Relaxed point defects in CePmN2 (Fd-3m)

Each is one defect in a periodic cell, named by the atoms that it adds and removes. Nearby atoms may have rearranged, and its site needn't be the most stable one. Unless it was free, the lattice is the bulk crystal's, which may come from another functional.

O in place of one N atom (Ce16N31OPm16, net moment 8.6 μB), relaxed in r2SCAN:
64
Lattice="0 10.1538 0 -10.1538 0 0 0 0 10.1538" pbc="T T T"
Ce -10.151 0.001 0
N -7.641 0.034 0.033
Pm -5.073 0.001 0
N -10.118 2.512 0.033
Pm -10.151 5.079 0
Ce -5.072 5.08 -0.001
N -2.564 5.109 0.03
N -5.043 7.588 0.03
Ce -2.535 7.617 0
N -10.118 0.034 2.511
Pm -5.047 2.542 2.541
Ce -0.025 2.541 2.54
Pm -7.61 5.106 2.541
N -5.055 5.097 2.511
Ce -2.536 5.084 2.539
Ce -5.068 7.617 2.539
N -2.564 7.588 2.511
Pm -0.001 7.617 2.539
Ce -7.611 10.127 2.54
Pm -2.535 10.151 2.539
O -7.601 2.551 2.55
N -2.514 2.565 2.564
N -0.015 5.044 2.568
N -7.587 7.639 2.564
N -5.108 10.137 2.568
N -0.015 2.568 5.043
N -2.506 5.05 5.049
N -5.102 7.646 5.049
N -7.584 10.137 5.043
Pm -10.151 0.001 5.078
Ce -5.072 0 5.079
N -2.565 0.031 5.108
Pm -7.61 2.542 5.105
N -5.055 2.512 5.096
Ce -2.536 2.54 5.084
Ce -10.152 5.08 5.08
N -7.64 5.097 5.096
Pm -5.072 5.081 5.08
N -10.121 7.588 5.108
Ce -7.612 7.617 5.084
Pm -2.535 7.617 5.079
N -5.043 0.031 7.587
Ce -2.535 0.001 7.617
Ce -5.068 2.54 7.616
N -2.564 2.511 7.587
Pm -0.001 2.54 7.616
N -7.587 2.565 7.638
N -10.122 5.109 7.587
Ce -7.612 5.084 7.616
N -5.102 5.05 7.645
Pm -2.535 5.08 7.617
Ce -10.152 7.617 7.617
N -7.639 7.589 7.588
Pm -5.073 7.617 7.617
N -2.505 7.646 7.646
N -0.026 10.126 7.645
Pm -7.612 10.151 7.616
Ce -7.611 2.541 10.126
N -5.108 2.568 10.137
N -7.584 5.044 10.136
N -0.025 7.646 10.126
N -2.506 10.126 10.126
Pm -2.535 2.54 10.15
Pm -7.612 7.617 10.151
